Relaxed structures from a DFT study of HfCl4 adsorbed on hydroxylated wurtzite ZnO(10-10), with 3.0 terminal OH, 3.0 bridging OH and 3.0 H2O per nm²

They can include metastable forms and reference structures, such as a clean host or a free molecule. Learned potentials proposed many of the starting structures, and made any amorphous part.

A slab (Cl4H32HfO80Zn64), relaxed in r2SCAN+rVV10 with the first 88 atoms held:
181
Lattice="12.9027 0 0 0 10.3924 0 0 0 35" pbc="T T F"
H 1.854 4.167 5.003
H 8.318 4.17 5.008
H 1.847 9.373 5
H 8.319 9.37 5.009
H 6.069 4.037 5.57
H 12.515 4.037 5.569
H 6.075 9.238 5.571
H 12.517 9.236 5.568
O 1.286 4.003 5.761
O 5.088 4.026 5.765
O 7.744 4.007 5.762
O 11.533 4.026 5.764
O 1.282 9.206 5.76
O 5.092 9.226 5.764
O 7.747 9.205 5.763
O 11.533 9.224 5.76
H 4.942 3.122 6.176
H 11.389 3.121 6.174
H 4.946 8.321 6.171
H 11.388 8.32 6.169
H 1.544 2.453 6.562
H 7.999 2.456 6.565
H 1.546 7.647 6.561
H 8.002 7.651 6.565
O 4.84 1.925 7.349
O 11.291 1.925 7.347
Zn 1.596 5.087 7.326
Zn 8.048 5.091 7.327
O 4.841 7.121 7.347
O 11.292 7.121 7.347
Zn 1.595 10.286 7.326
Zn 8.048 10.287 7.33
Zn 4.858 0.016 7.388
Zn 11.307 0.016 7.384
O 1.598 1.899 7.387
O 8.049 1.902 7.389
Zn 4.857 5.213 7.388
Zn 11.308 5.212 7.388
O 1.599 7.095 7.386
O 8.051 7.097 7.39
Zn 3.285 2.573 8.286
Zn 6.37 2.577 8.334
Zn 9.738 2.574 8.288
Zn 12.822 2.575 8.333
O 3.223 4.545 8.29
O 9.675 4.546 8.292
Zn 3.287 7.769 8.285
Zn 6.372 7.772 8.333
Zn 9.739 7.77 8.288
Zn 12.823 7.772 8.332
O 3.223 9.742 8.289
O 9.676 9.742 8.292
O 0.008 4.541 8.365
O 6.46 4.542 8.366
O 0.007 9.737 8.365
O 6.46 9.737 8.367
O 3.217 1.942 10.145
O 9.669 1.943 10.146
O 3.217 7.139 10.144
O 9.669 7.139 10.147
O 0 1.941 10.18
O 6.451 1.942 10.181
Zn 0.002 5.164 10.217
Zn 3.221 5.161 10.169
Zn 6.453 5.164 10.218
Zn 9.673 5.161 10.171
O 0 7.138 10.18
O 6.451 7.138 10.181
Zn 0.001 10.359 10.217
Zn 3.221 10.357 10.169
Zn 6.452 10.36 10.218
Zn 9.673 10.357 10.171
Zn 1.617 2.58 11.08
Zn 4.825 2.575 11.082
Zn 8.068 2.58 11.08
Zn 11.278 2.576 11.082
O 1.624 4.546 11.136
O 4.824 4.545 11.131
O 8.075 4.546 11.136
O 11.277 4.545 11.132
Zn 1.617 7.777 11.079
Zn 4.826 7.771 11.081
Zn 8.068 7.777 11.08
Zn 11.279 7.772 11.082
O 1.623 9.742 11.136
O 4.824 9.74 11.131
O 8.075 9.743 11.136
O 11.276 9.74 11.132
Zn 1.59 0.003 12.983
O 1.588 1.972 12.956
O 4.834 1.96 12.957
O 8.058 1.964 12.952
O 11.293 1.962 12.957
Zn 1.594 5.194 12.982
Zn 4.827 5.189 12.973
Zn 8.068 5.191 12.98
Zn 11.297 5.192 12.984
O 1.599 7.161 12.957
O 4.834 7.157 12.951
O 8.065 7.158 12.954
O 11.3 7.165 12.972
Zn 4.837 10.38 12.984
Zn 8.079 10.387 12.99
Zn 11.292 10.379 12.989
Zn 3.212 2.574 13.885
Zn 6.45 2.553 13.916
Zn 9.67 2.586 13.888
Zn 12.892 2.584 13.927
O 6.445 4.533 13.881
O -0.001 4.567 13.947
O 3.213 4.55 13.893
O 9.679 4.564 13.905
Zn 0.009 7.782 13.939
Zn 3.219 7.797 13.884
Zn 6.448 7.796 13.884
Zn 9.672 7.779 13.905
O -0.001 9.76 13.942
O 3.205 9.763 13.882
O 6.461 9.765 13.906
O 9.681 9.751 13.92
O 3.197 1.971 15.738
O 9.663 1.977 15.734
Zn 3.194 5.237 15.698
Zn 6.446 5.207 15.692
O 6.456 7.145 15.737
O 3.224 7.168 15.729
Zn 3.268 10.387 15.734
Zn 9.764 0.017 15.77
Zn 12.836 0.007 15.803
O 6.445 1.952 15.794
O 12.886 1.984 15.807
Zn 9.739 5.187 15.752
Zn 12.839 5.197 15.805
O 0.028 7.166 15.824
O 9.662 7.153 15.771
Zn 6.396 10.362 15.785
O 4.807 4.459 16.589
O 8.061 4.47 16.616
O 4.812 9.724 16.641
Zn 11.254 2.638 16.734
O 1.618 4.518 16.724
Zn 4.852 7.831 16.734
Zn 11.278 7.841 16.69
O 1.61 9.714 16.712
O 8.09 9.708 16.668
O 11.293 9.738 16.747
Zn 1.61 2.509 16.789
Zn 4.829 2.479 16.759
Zn 8.056 2.476 16.816
O 11.278 4.565 16.764
Zn 1.659 7.72 16.823
Zn 8.039 7.732 16.755
H 4.866 4.943 17.45
H 7.994 4.948 17.478
H 1.7 5.082 17.549
H 8.112 10.22 17.524
H 1.662 10.286 17.531
H 11.165 5.632 17.825
H 4.71 0.448 18.016
H 11.199 0.571 17.971
O 4.844 6.565 18.231
O 1.888 1.396 18.329
O 8.424 1.37 18.323
O 11.026 1.476 18.35
O 2.059 6.563 18.303
O 7.891 6.558 18.303
O 11.013 6.56 18.274
O 4.531 1.363 18.361
H 10.029 1.459 18.527
H 3.893 6.531 18.497
H 3.548 1.376 18.551
H 8.72 6.567 18.805
H 7.882 1.538 19.102
H 1.349 1.562 19.107
H 11.513 6.601 19.095
H 1.803 6.79 19.201
Cl 6.329 4.077 19.342
Cl 6.373 8.951 19.483
Hf 6.284 6.534 19.819
Cl 4.465 6.476 21.338
Cl 8.094 6.421 21.374

A slab (Cl4H32HfO80Zn64), relaxed in r2SCAN+rVV10 with the first 88 atoms held:
181
Lattice="12.9027 0 0 0 10.3924 0 0 0 35" pbc="T T F"
H 1.854 4.167 5.003
H 8.318 4.17 5.008
H 1.847 9.373 5
H 8.319 9.37 5.009
H 6.069 4.037 5.57
H 12.515 4.037 5.569
H 6.075 9.238 5.571
H 12.517 9.236 5.568
O 1.286 4.003 5.761
O 5.088 4.026 5.765
O 7.744 4.007 5.762
O 11.533 4.026 5.764
O 1.282 9.206 5.76
O 5.092 9.226 5.764
O 7.747 9.205 5.763
O 11.533 9.224 5.76
H 4.942 3.122 6.176
H 11.389 3.121 6.174
H 4.946 8.321 6.171
H 11.388 8.32 6.169
H 1.544 2.453 6.562
H 7.999 2.456 6.565
H 1.546 7.647 6.561
H 8.002 7.651 6.565
O 4.84 1.925 7.349
O 11.291 1.925 7.347
Zn 1.596 5.087 7.326
Zn 8.048 5.091 7.327
O 4.841 7.121 7.347
O 11.292 7.121 7.347
Zn 1.595 10.286 7.326
Zn 8.048 10.287 7.33
Zn 4.858 0.016 7.388
Zn 11.307 0.016 7.384
O 1.598 1.899 7.387
O 8.049 1.902 7.389
Zn 4.857 5.213 7.388
Zn 11.308 5.212 7.388
O 1.599 7.095 7.386
O 8.051 7.097 7.39
Zn 3.285 2.573 8.286
Zn 6.37 2.577 8.334
Zn 9.738 2.574 8.288
Zn 12.822 2.575 8.333
O 3.223 4.545 8.29
O 9.675 4.546 8.292
Zn 3.287 7.769 8.285
Zn 6.372 7.772 8.333
Zn 9.739 7.77 8.288
Zn 12.823 7.772 8.332
O 3.223 9.742 8.289
O 9.676 9.742 8.292
O 0.008 4.541 8.365
O 6.46 4.542 8.366
O 0.007 9.737 8.365
O 6.46 9.737 8.367
O 3.217 1.942 10.145
O 9.669 1.943 10.146
O 3.217 7.139 10.144
O 9.669 7.139 10.147
O 0 1.941 10.18
O 6.451 1.942 10.181
Zn 0.002 5.164 10.217
Zn 3.221 5.161 10.169
Zn 6.453 5.164 10.218
Zn 9.673 5.161 10.171
O 0 7.138 10.18
O 6.451 7.138 10.181
Zn 0.001 10.359 10.217
Zn 3.221 10.357 10.169
Zn 6.452 10.36 10.218
Zn 9.673 10.357 10.171
Zn 1.617 2.58 11.08
Zn 4.825 2.575 11.082
Zn 8.068 2.58 11.08
Zn 11.278 2.576 11.082
O 1.624 4.546 11.136
O 4.824 4.545 11.131
O 8.075 4.546 11.136
O 11.277 4.545 11.132
Zn 1.617 7.777 11.079
Zn 4.826 7.771 11.081
Zn 8.068 7.777 11.08
Zn 11.279 7.772 11.082
O 1.623 9.742 11.136
O 4.824 9.74 11.131
O 8.075 9.743 11.136
O 11.276 9.74 11.132
O 4.831 7.156 12.949
Zn 1.591 0.001 12.984
O 1.589 1.971 12.955
O 4.834 1.96 12.956
O 8.06 1.965 12.953
O 11.291 1.962 12.958
Zn 1.595 5.193 12.982
Zn 4.827 5.189 12.972
Zn 8.07 5.191 12.982
Zn 11.296 5.191 12.985
O 1.601 7.16 12.955
O 8.067 7.16 12.957
O 11.299 7.164 12.97
Zn 4.834 10.38 12.984
Zn 8.08 10.388 12.99
Zn 11.291 10.379 12.989
Zn 3.211 2.572 13.885
Zn 6.45 2.555 13.912
Zn 9.671 2.593 13.889
Zn 12.892 2.581 13.927
O 3.215 4.548 13.894
O 6.444 4.535 13.882
O 0 4.563 13.943
O 9.678 4.571 13.915
Zn 0.009 7.781 13.933
Zn 3.218 7.795 13.885
Zn 6.444 7.797 13.877
Zn 9.677 7.777 13.908
O 9.681 9.748 13.919
O 3.205 9.762 13.885
O 6.46 9.766 13.904
O 12.901 9.76 13.94
O 3.195 1.966 15.737
O 9.665 1.979 15.732
Zn 3.195 5.234 15.7
Zn 6.445 5.208 15.693
O 6.441 7.146 15.729
O 3.227 7.165 15.731
Zn 3.265 10.381 15.739
Zn 9.768 0.021 15.765
Zn 12.837 0.003 15.803
O 6.443 1.956 15.791
O 12.888 1.979 15.806
Zn 9.749 5.19 15.771
Zn 12.839 5.19 15.802
O 0.024 7.16 15.811
O 9.672 7.158 15.782
Zn 6.388 10.368 15.78
O 4.808 4.463 16.605
O 8.058 4.468 16.615
O 4.813 9.725 16.647
Zn 11.258 2.635 16.734
O 1.619 4.515 16.717
Zn 4.845 7.83 16.737
Zn 8.033 7.751 16.718
Zn 11.29 7.845 16.703
O 1.607 9.7 16.712
O 8.086 9.722 16.66
O 11.291 9.741 16.748
Zn 1.609 2.509 16.792
Zn 4.824 2.475 16.752
Zn 8.057 2.475 16.81
O 11.282 4.558 16.77
Zn 1.647 7.702 16.818
H 4.869 4.91 17.479
H 7.985 4.951 17.473
H 1.71 5.098 17.534
H 8.108 10.23 17.519
H 1.66 10.268 17.532
H 11.3 5.641 17.88
H 4.714 0.454 18.023
H 11.197 0.569 17.971
O 7.844 6.57 18.249
O 1.892 1.393 18.328
O 8.42 1.375 18.322
O 2.091 6.549 18.293
O 4.818 6.618 18.284
O 11.383 6.577 18.299
O 4.532 1.37 18.363
O 11.026 1.474 18.35
H 10.03 1.46 18.529
H 3.854 6.568 18.522
H 3.547 1.379 18.55
H 8.597 6.62 18.856
H 7.877 1.539 19.101
H 1.355 1.558 19.107
H 1.645 6.695 19.132
H 10.947 6.61 19.157
Cl 6.3 4.109 19.363
Cl 6.397 8.986 19.519
Hf 6.27 6.569 19.816
Cl 8.295 6.453 21.17
Cl 4.639 6.504 21.506

A slab (Cl4H32HfO80Zn64), relaxed in r2SCAN+rVV10 with the first 88 atoms held:
181
Lattice="12.9027 0 0 0 10.3924 0 0 0 35" pbc="T T F"
H 1.854 4.167 5.003
H 8.318 4.17 5.008
H 1.847 9.373 5
H 8.319 9.37 5.009
H 6.069 4.037 5.57
H 12.515 4.037 5.569
H 6.075 9.238 5.571
H 12.517 9.236 5.568
O 1.286 4.003 5.761
O 5.088 4.026 5.765
O 7.744 4.007 5.762
O 11.533 4.026 5.764
O 1.282 9.206 5.76
O 5.092 9.226 5.764
O 7.747 9.205 5.763
O 11.533 9.224 5.76
H 4.942 3.122 6.176
H 11.389 3.121 6.174
H 4.946 8.321 6.171
H 11.388 8.32 6.169
H 1.544 2.453 6.562
H 7.999 2.456 6.565
H 1.546 7.647 6.561
H 8.002 7.651 6.565
O 4.84 1.925 7.349
O 11.291 1.925 7.347
Zn 1.596 5.087 7.326
Zn 8.048 5.091 7.327
O 4.841 7.121 7.347
O 11.292 7.121 7.347
Zn 1.595 10.286 7.326
Zn 8.048 10.287 7.33
Zn 4.858 0.016 7.388
Zn 11.307 0.016 7.384
O 1.598 1.899 7.387
O 8.049 1.902 7.389
Zn 4.857 5.213 7.388
Zn 11.308 5.212 7.388
O 1.599 7.095 7.386
O 8.051 7.097 7.39
Zn 3.285 2.573 8.286
Zn 6.37 2.577 8.334
Zn 9.738 2.574 8.288
Zn 12.822 2.575 8.333
O 3.223 4.545 8.29
O 9.675 4.546 8.292
Zn 3.287 7.769 8.285
Zn 6.372 7.772 8.333
Zn 9.739 7.77 8.288
Zn 12.823 7.772 8.332
O 3.223 9.742 8.289
O 9.676 9.742 8.292
O 0.008 4.541 8.365
O 6.46 4.542 8.366
O 0.007 9.737 8.365
O 6.46 9.737 8.367
O 3.217 1.942 10.145
O 9.669 1.943 10.146
O 3.217 7.139 10.144
O 9.669 7.139 10.147
O 0 1.941 10.18
O 6.451 1.942 10.181
Zn 0.002 5.164 10.217
Zn 3.221 5.161 10.169
Zn 6.453 5.164 10.218
Zn 9.673 5.161 10.171
O 0 7.138 10.18
O 6.451 7.138 10.181
Zn 0.001 10.359 10.217
Zn 3.221 10.357 10.169
Zn 6.452 10.36 10.218
Zn 9.673 10.357 10.171
Zn 1.617 2.58 11.08
Zn 4.825 2.575 11.082
Zn 8.068 2.58 11.08
Zn 11.278 2.576 11.082
O 1.624 4.546 11.136
O 4.824 4.545 11.131
O 8.075 4.546 11.136
O 11.277 4.545 11.132
Zn 1.617 7.777 11.079
Zn 4.826 7.771 11.081
Zn 8.068 7.777 11.08
Zn 11.279 7.772 11.082
O 1.623 9.742 11.136
O 4.824 9.74 11.131
O 8.075 9.743 11.136
O 11.276 9.74 11.132
Zn 8.053 0 12.987
O 1.604 1.968 12.955
O 4.842 1.964 12.956
O 8.049 1.968 12.956
O 11.288 1.961 12.955
Zn 1.618 5.193 12.983
Zn 4.838 5.186 12.987
Zn 8.046 5.193 12.979
Zn 11.283 5.187 12.975
O 1.606 7.161 12.957
O 4.845 7.159 12.963
O 8.056 7.16 12.954
O 11.289 7.155 12.955
Zn 1.621 10.389 12.989
Zn 4.843 10.382 12.985
Zn 11.287 10.382 12.982
Zn 3.222 2.601 13.88
Zn 6.448 2.58 13.923
Zn 9.668 2.564 13.9
Zn 12.897 2.564 13.914
O 9.666 4.541 13.879
O 12.901 4.544 13.9
O 3.22 4.577 13.929
O 6.449 4.56 13.931
Zn 3.224 7.776 13.895
Zn 6.457 7.781 13.922
Zn 9.672 7.798 13.885
Zn 12.894 7.789 13.897
O 3.228 9.747 13.905
O 0.005 9.76 13.909
O 6.454 9.758 13.93
O 9.667 9.765 13.9
Zn 3.325 0.018 15.747
O 3.226 1.977 15.719
Zn 9.628 5.237 15.678
Zn 12.901 5.202 15.719
O 9.674 7.17 15.728
Zn 6.393 0.001 15.794
O 6.449 1.973 15.798
O 9.674 1.955 15.752
O 12.879 1.964 15.793
Zn 3.306 5.199 15.79
Zn 6.388 5.185 15.793
O 0.007 7.146 15.766
O 3.209 7.164 15.768
O 6.468 7.156 15.793
Zn 9.744 10.371 15.76
Zn 12.82 10.377 15.774
O 1.619 4.48 16.648
O 11.242 4.482 16.584
O 1.625 9.761 16.644
Zn 4.821 2.634 16.728
O 8.068 4.5 16.697
Zn 1.603 7.774 16.705
Zn 4.841 7.838 16.703
O 4.843 9.737 16.728
O 8.067 9.706 16.708
O 11.285 9.694 16.696
Zn 1.615 2.454 16.77
Zn 8.073 2.5 16.79
Zn 11.285 2.509 16.802
O 4.84 4.551 16.759
Zn 8.081 7.715 16.8
Zn 11.289 7.792 16.776
H 11.267 4.983 17.44
H 8.145 5.089 17.514
H 1.667 10.279 17.498
H 8.109 10.272 17.531
H 1.492 4.75 17.58
H 4.838 5.691 17.885
H 11.143 0.426 17.976
H 4.747 0.556 17.951
O 1.96 1.381 18.316
O 8.343 1.382 18.327
O 4.581 1.461 18.335
O 8.468 6.526 18.252
O 11.132 6.538 18.274
O 4.856 6.613 18.316
O 10.984 1.333 18.364
H 10.138 6.518 18.417
H 3.588 1.454 18.517
H 10.001 1.355 18.555
Cl 1.626 7.037 18.829
H 4.058 6.679 18.863
H 1.43 1.633 19.08
H 7.811 1.558 19.107
H 8.083 6.657 19.124
Cl 12.863 4.049 19.193
Hf 12.131 6.349 20.157
O 11.94 8.265 20.306
H 12.319 8.868 20.948
Cl 10.11 5.571 21.096
Cl 0.692 6.063 22.003

A slab (H32O80Zn64), relaxed in r2SCAN+rVV10 with the first 88 atoms held:
176
Lattice="12.9027 0 0 0 10.3924 0 0 0 31" pbc="T T F"
H 1.854 4.167 5.003
H 8.318 4.17 5.008
H 1.847 9.373 5
H 8.319 9.37 5.009
H 6.069 4.037 5.57
H 12.515 4.037 5.569
H 6.075 9.238 5.571
H 12.517 9.236 5.568
O 1.286 4.003 5.761
O 5.088 4.026 5.765
O 7.744 4.007 5.762
O 11.533 4.026 5.764
O 1.282 9.206 5.76
O 5.092 9.226 5.764
O 7.747 9.205 5.763
O 11.533 9.224 5.76
H 4.942 3.122 6.176
H 11.389 3.121 6.174
H 4.946 8.321 6.171
H 11.388 8.32 6.169
H 1.544 2.453 6.562
H 7.999 2.456 6.565
H 1.546 7.647 6.561
H 8.002 7.651 6.565
O 4.84 1.925 7.349
O 11.291 1.925 7.347
Zn 1.596 5.087 7.326
Zn 8.048 5.091 7.327
O 4.841 7.121 7.347
O 11.292 7.121 7.347
Zn 1.595 10.286 7.326
Zn 8.048 10.287 7.33
Zn 4.858 0.016 7.388
Zn 11.307 0.016 7.384
O 1.598 1.899 7.387
O 8.049 1.902 7.389
Zn 4.857 5.213 7.388
Zn 11.308 5.212 7.388
O 1.599 7.095 7.386
O 8.051 7.097 7.39
Zn 3.285 2.573 8.286
Zn 6.37 2.577 8.334
Zn 9.738 2.574 8.288
Zn 12.822 2.575 8.333
O 3.223 4.545 8.29
O 9.675 4.546 8.292
Zn 3.287 7.769 8.285
Zn 6.372 7.772 8.333
Zn 9.739 7.77 8.288
Zn 12.823 7.772 8.332
O 3.223 9.742 8.289
O 9.676 9.742 8.292
O 0.008 4.541 8.365
O 6.46 4.542 8.366
O 0.007 9.737 8.365
O 6.46 9.737 8.367
O 3.217 1.942 10.145
O 9.669 1.943 10.146
O 3.217 7.139 10.144
O 9.669 7.139 10.147
O 0 1.941 10.18
O 6.451 1.942 10.181
Zn 0.002 5.164 10.217
Zn 3.221 5.161 10.169
Zn 6.453 5.164 10.218
Zn 9.673 5.161 10.171
O 0 7.138 10.18
O 6.451 7.138 10.181
Zn 0.001 10.359 10.217
Zn 3.221 10.357 10.169
Zn 6.452 10.36 10.218
Zn 9.673 10.357 10.171
Zn 1.617 2.58 11.08
Zn 4.825 2.575 11.082
Zn 8.068 2.58 11.08
Zn 11.278 2.576 11.082
O 1.624 4.546 11.136
O 4.824 4.545 11.131
O 8.075 4.546 11.136
O 11.277 4.545 11.132
Zn 1.617 7.777 11.079
Zn 4.826 7.771 11.081
Zn 8.068 7.777 11.08
Zn 11.279 7.772 11.082
O 1.623 9.742 11.136
O 4.824 9.74 11.131
O 8.075 9.743 11.136
O 11.276 9.74 11.132
O 8.066 1.947 12.927
O 8.053 7.155 12.948
Zn 1.623 0.011 12.98
O 1.632 1.981 12.981
O 4.833 1.956 12.962
O 11.27 1.966 12.962
Zn 1.617 5.193 12.984
Zn 4.838 5.178 12.986
Zn 8.063 5.189 12.988
Zn 11.271 5.184 12.982
O 1.611 7.164 12.952
O 4.831 7.153 12.957
O 11.283 7.156 12.952
Zn 4.855 10.374 12.995
Zn 8.053 10.375 12.996
Zn 11.269 10.387 12.978
Zn 6.474 2.572 13.89
Zn 9.632 2.575 13.921
Zn 12.89 2.598 13.859
O 3.214 4.524 13.894
O 6.455 4.554 13.912
O 9.669 4.551 13.912
O 12.901 4.571 13.912
Zn 3.224 7.827 13.868
Zn 6.449 7.762 13.917
Zn 9.66 7.781 13.884
Zn 12.896 7.78 13.88
O 6.457 9.729 13.925
O 0.005 9.757 13.888
O 3.216 9.803 13.944
O 9.672 9.753 13.919
Zn 3.256 2.555 13.954
O 6.493 1.911 15.699
O 12.893 1.966 15.742
Zn 3.298 5.223 15.704
O 9.66 7.137 15.723
O 3.201 7.179 15.705
Zn 12.815 10.385 15.719
Zn 3.354 0.003 15.818
Zn 9.714 0.041 15.758
O 9.587 1.987 15.774
Zn 6.409 5.162 15.781
Zn 9.716 5.164 15.768
Zn 12.796 5.222 15.755
O 6.463 7.136 15.786
O 12.874 7.188 15.765
Zn 6.378 10.368 15.811
O 3.274 1.988 15.908
Zn 1.592 2.605 16.61
Zn 11.213 2.649 16.619
O 8.071 4.504 16.73
O 1.6 4.575 16.663
O 4.806 4.596 16.682
O 11.288 4.551 16.735
Zn 1.609 7.681 16.709
Zn 4.832 7.809 16.694
Zn 11.241 7.846 16.679
O 1.596 9.724 16.696
O 4.849 9.693 16.725
O 8.084 9.689 16.712
O 11.287 9.758 16.705
Zn 4.971 2.652 16.775
Zn 8.071 7.689 16.76
Zn 7.899 2.458 17.026
H 1.648 5.139 17.487
H 8.108 5.076 17.537
H 8.212 10.199 17.549
H 1.571 10.088 17.591
H 11.329 0.518 17.793
H 4.7 5.707 17.824
H 11.187 5.763 17.905
O 11.281 1.421 18.266
O 6.172 2.503 18.302
O 1.87 6.632 18.31
O 4.583 6.599 18.301
O 11.048 6.666 18.318
O 8.804 1.341 18.396
O 8.408 6.656 18.354
H 10.244 1.438 18.512
O 1.009 1.814 18.475
H 3.617 6.634 18.516
H 10.063 6.681 18.517
H 0.016 1.723 18.559
H 6.081 3.296 18.84
H 1.236 6.78 19.017
H 7.844 6.849 19.108
H 8.271 1.43 19.192
H 1.333 2.185 19.301
